Relaxed structures from a DFT study of Al on Pd's site paired with one Pd vacancy in Pd2Al3 (P-3m1)

They can include metastable forms and reference structures, such as a clean host or a free molecule. Learned potentials proposed many of the starting structures, and made any amorphous part.

A periodic cell (Al82Pd52), relaxed in r2SCAN:
134
Lattice="12.6537 0 0 -6.3269 10.9584 0 0 0 15.4867" pbc="T T T"
Al 6.306 3.658 0.042
Al -4.22 7.331 0.008
Al 4.212 7.294 0
Al -2.015 10.924 0.087
Al 0.189 2.616 0.694
Pd 4.156 2.394 0.753
Pd 8.444 2.448 0.813
Pd -2.13 6.114 0.821
Pd 2.112 6.093 0.817
Pd 6.338 6.105 0.824
Pd 0.044 9.722 0.819
Pd 4.216 9.741 0.818
Pd -4.214 9.839 0.756
Al 6.33 1.228 1.817
Al 10.501 1.209 1.837
Al 4.174 4.848 1.794
Al 8.429 4.888 1.833
Al -2.093 8.529 1.827
Al 2.122 8.491 1.826
Al 6.329 8.521 1.826
Al 2.197 1.181 1.926
Al 0.005 5.067 1.864
Al 0.002 2.472 3.349
Al 4.249 2.463 3.321
Al 8.427 2.46 3.337
Al -2.135 6.106 3.349
Al 2.144 6.101 3.342
Al 6.314 6.087 3.335
Al -4.216 9.725 3.329
Al 0.016 9.748 3.335
Al 4.225 9.735 3.338
Pd 6.333 1.229 4.342
Pd 10.569 1.24 4.327
Pd 0.004 4.877 4.35
Pd 4.221 4.873 4.343
Pd -2.108 8.539 4.347
Pd 6.337 8.536 4.346
Pd 2.104 1.24 4.367
Pd 8.438 4.88 4.356
Pd 2.119 8.535 4.356
Al 0.006 0.007 5.178
Al 4.222 0.013 5.154
Al 8.447 0.014 5.15
Al -2.107 3.671 5.186
Al 2.118 3.67 5.188
Al 6.33 3.664 5.17
Al -4.215 7.316 5.169
Al 0.005 7.317 5.155
Al 4.227 7.313 5.164
Pd 4.224 2.444 5.968
Pd 8.447 2.441 5.967
Pd 0.003 2.45 5.983
Pd -2.103 6.105 5.978
Pd 2.112 6.099 5.974
Pd 6.333 6.101 5.974
Pd -4.211 9.753 5.974
Pd 0.007 9.753 5.971
Pd 4.225 9.758 5.97
Al 2.116 1.227 6.992
Al 6.336 1.226 6.984
Al 10.552 1.229 6.986
Al 0.003 4.886 6.995
Al 4.226 4.882 6.988
Al 8.442 4.882 6.993
Al -2.102 8.539 6.991
Al 2.115 8.536 6.989
Al 6.334 8.536 6.99
Al 0.005 2.446 8.493
Al 4.231 2.445 8.491
Al 8.446 2.449 8.495
Al -2.107 6.1 8.502
Al 2.116 6.1 8.498
Al 6.335 6.099 8.497
Al -4.212 9.752 8.499
Al 0.007 9.751 8.493
Al 4.226 9.753 8.495
Pd 2.121 1.228 9.502
Pd 6.339 1.23 9.508
Pd 10.552 1.23 9.511
Pd 0.005 4.88 9.517
Pd 4.226 4.879 9.511
Pd 8.444 4.882 9.515
Pd -2.11 8.536 9.519
Pd 2.118 8.535 9.511
Pd 6.339 8.537 9.516
Al 0.004 0.009 10.307
Al 4.233 0.011 10.299
Al 8.444 0.007 10.317
Al -2.099 3.663 10.331
Al 2.12 3.669 10.298
Al 6.334 3.663 10.33
Al -4.211 7.323 10.335
Al 0.008 7.314 10.315
Al 4.22 7.316 10.322
Pd 0.022 2.441 11.118
Pd 4.222 2.442 11.136
Pd 8.45 2.444 11.138
Pd -2.102 6.098 11.144
Pd 2.11 6.092 11.142
Pd 6.332 6.102 11.13
Pd 0.007 9.747 11.129
Pd 4.225 9.756 11.14
Pd -4.21 9.774 11.159
Al 2.14 1.239 12.137
Al 6.356 1.204 12.136
Al 4.212 4.907 12.144
Al -2.083 8.527 12.149
Al 6.319 8.526 12.148
Al 10.53 1.211 12.156
Al 0.009 4.911 12.165
Al 8.434 4.887 12.151
Al 2.115 8.511 12.15
Al -0.078 2.492 13.56
Al 4.385 2.537 13.621
Al -4.203 9.699 13.65
Al 8.434 2.452 13.659
Al 2.112 6.039 13.691
Al -2.102 6.095 13.669
Al 6.292 6.082 13.66
Al 0.02 9.743 13.652
Al 4.215 9.741 13.659
Pd 6.36 1.213 14.664
Pd 10.628 1.269 14.729
Pd -0.004 4.796 14.733
Pd 4.22 4.875 14.669
Pd 8.397 4.899 14.667
Pd -2.101 8.536 14.672
Pd 2.118 8.541 14.661
Pd 6.328 8.521 14.668
Al 2.17 1.475 14.792
Al 10.467 3.716 15.4
Al 0.015 7.29 15.443
Al 8.459 0.011 15.476
Al 6.302 10.913 15.485

A periodic cell (Al82Pd52), relaxed in r2SCAN:
134
Lattice="12.6537 0 0 -6.3269 10.9584 0 0 0 15.4867" pbc="T T T"
Al 4.216 0.008 0.004
Al -0.384 2.684 0.666
Al 8.915 2.745 0.652
Pd 4.202 2.462 0.802
Pd -2.107 6.088 0.805
Pd 2.129 6.107 0.794
Pd 6.298 6.09 0.809
Pd 4.212 9.722 0.801
Pd -4.226 9.76 0.8
Pd 0.023 9.775 0.798
Al 2.089 1.228 1.796
Al 6.356 1.251 1.781
Al 4.213 4.883 1.825
Al 0.07 5.069 1.775
Al 8.398 5.125 1.847
Al -2.1 8.526 1.804
Al 2.103 8.527 1.821
Al 6.335 8.516 1.822
Al 10.565 0.994 1.889
Pd -2.067 3.642 2.499
Al 4.219 2.446 3.317
Al 8.38 2.429 3.328
Al 2.134 6.101 3.34
Al 6.295 6.101 3.349
Al -4.211 9.739 3.323
Al 0.003 9.748 3.316
Al 0.074 2.409 3.354
Al -2.084 6.18 3.353
Al 4.224 9.665 3.357
Pd 2.111 1.226 4.324
Pd 6.341 1.233 4.312
Pd 10.546 1.239 4.342
Pd 0.001 4.861 4.327
Pd 8.455 4.86 4.338
Pd -2.099 8.545 4.346
Pd 4.221 4.872 4.354
Pd 2.113 8.527 4.356
Pd 6.333 8.522 4.354
Al 4.227 0.013 5.149
Al 8.445 0.003 5.165
Al 2.113 3.666 5.171
Al 6.333 3.666 5.175
Al -4.211 7.307 5.155
Al 0.008 7.306 5.151
Al 4.222 7.305 5.174
Al -6.327 10.957 5.168
Al -2.098 3.666 5.257
Pd 0.013 2.431 5.984
Pd 4.225 2.434 5.954
Pd 8.436 2.435 5.978
Pd -2.103 6.106 5.98
Pd 2.114 6.096 5.975
Pd 6.334 6.095 5.976
Pd 4.223 9.745 5.976
Pd -4.209 9.752 5.964
Pd 0.004 9.757 5.961
Al 2.122 1.217 6.984
Al 6.327 1.219 6.98
Al 10.551 1.216 6.995
Al 0.01 4.879 6.989
Al 4.222 4.871 6.99
Al 8.441 4.883 6.994
Al -2.102 8.54 6.99
Al 2.106 8.532 6.99
Al 6.342 8.533 6.991
Al 0.008 2.44 8.497
Al 4.224 2.44 8.486
Al 8.44 2.439 8.493
Al -2.1 6.096 8.506
Al 2.111 6.092 8.498
Al 6.335 6.095 8.498
Al -4.213 9.742 8.495
Al 0.006 9.747 8.49
Al 4.227 9.743 8.5
Pd 2.118 1.222 9.507
Pd 6.327 1.223 9.503
Pd 10.554 1.222 9.509
Pd 0.006 4.878 9.513
Pd 4.223 4.879 9.506
Pd 8.447 4.881 9.514
Pd -2.103 8.524 9.517
Pd 2.116 8.524 9.509
Pd 6.333 8.524 9.512
Al 0.007 0.009 10.32
Al 4.225 0.003 10.31
Al 8.439 0.005 10.313
Al -2.102 3.659 10.303
Al 2.115 3.66 10.304
Al 6.332 3.657 10.322
Al -4.201 7.305 10.335
Al 0.004 7.309 10.312
Al 4.22 7.309 10.333
Pd 4.22 2.44 11.129
Pd 8.447 2.441 11.11
Pd 0.003 2.45 11.123
Pd 2.104 6.088 11.143
Pd 6.336 6.092 11.133
Pd -4.212 9.745 11.133
Pd 0.005 9.746 11.129
Pd 4.226 9.752 11.135
Pd -2.087 6.076 11.168
Al 2.128 1.206 12.139
Al 6.325 1.218 12.136
Al 4.231 4.873 12.141
Al -2.106 8.521 12.145
Al 2.116 8.544 12.14
Al 6.333 8.529 12.149
Al 10.542 1.216 12.155
Al 0.018 4.878 12.206
Al 8.44 4.877 12.159
Al 0.032 2.408 13.585
Al 4.213 2.445 13.646
Al 8.415 2.434 13.584
Al 0.001 9.742 13.647
Al -2.124 6.068 13.693
Al 2.119 6.108 13.652
Al 6.323 6.084 13.657
Al -4.207 9.746 13.654
Al 4.216 9.744 13.657
Pd 6.325 1.23 14.666
Pd 2.099 1.258 14.68
Pd 10.57 1.29 14.724
Pd 8.425 4.836 14.697
Pd 4.175 4.87 14.659
Pd -2.088 8.536 14.665
Pd 2.089 8.511 14.659
Pd 6.331 8.518 14.665
Al 8.445 0.02 15.412
Al 1.988 3.717 15.442
Al 6.31 3.659 15.424
Al -4.21 7.313 15.444
Al 6.33 10.95 15.44
Al -0.01 7.257 15.481
Al 4.222 7.312 15.456
